Trigonal RaSnF6 from first principles

The starting structure is a guess, made by putting other elements into another crystal's structure, with its cell estimated from like compounds, by learned potentials and a fit to DFT's volumes.

The geometry is from PBEsol (our DFT code, 540 eV cutoff) under symmetry constraints. Single-point runs followed with the hybrid HSE06 (VASP) and the hybrid HISS+SOC (our DFT code).

Computing times, on virtual CPUs of a shared AMD EPYC server
Method | k-points | One run
PBEsol (our DFT code) | 5×5×5 | 24 s on 1 CPU
r2SCAN (VASP) | 5×5×5 | not given
TASK (VASP) | 5×5×5 | not given
HSE06 (VASP) | 3×3×3 | not given
HISS+SOC (our DFT code) | 3×3×3 | 6.1 min on 2 CPUs
One run is the wall time to compute the 8-atom cell from scratch, at fixed geometry with those k-points, plus any analysis of its bands, orbitals and charges, which differs between methods. Semilocal runs correct the energies, forces and stresses of HSE06 (VASP) and HISS+SOC (our DFT code) for a coarse k-mesh, and a single run's time leaves them out.

HISS is a doubly range-separated hybrid on PBE, with exact exchange only at middle range. The HSE06 k-mesh is coarse, which can put its gap about 0.05 eV off.

data_RaSnF6
_symmetry_space_group_name_H-M 'R-3'
_symmetry_Int_Tables_number 148
_cell_length_a 7.559
_cell_length_b 7.559
_cell_length_c 7.496
_cell_angle_alpha 90
_cell_angle_beta 90
_cell_angle_gamma 120
loop_
_atom_site_label
_atom_site_fract_x
_atom_site_fract_y
_atom_site_fract_z
F1 0.1754 0.4331 0.0034
Sn1 0 0 0.5
Ra1 0 0 0

Sn has 6 F at 1.98 Å.

At 0 K, PBEsol finds no imaginary vibration at the zone centre.

Property | Method and value
Band gap (eV) | PBEsol gives 5.16, HSE06 gives 7.55, HISS+SOC gives 8.66
Formation energy (eV/atom) | PBEsol gives −3.075
Volume per atom (Å³) | PBEsol gives 15.46
Bulk modulus (GPa) | PBEsol gives 33
Harmonic-mean electron mass (m_e) | PBEsol gives 0.545, HSE06 gives 0.548, HISS+SOC gives 0.558
Shear modulus (GPa) | PBEsol gives 22

In PBEsol the gap is direct; the valence edge is mainly F p. TASK in the program VASP disagrees on the harmonic-mean electron mass, giving 0.791 m_e.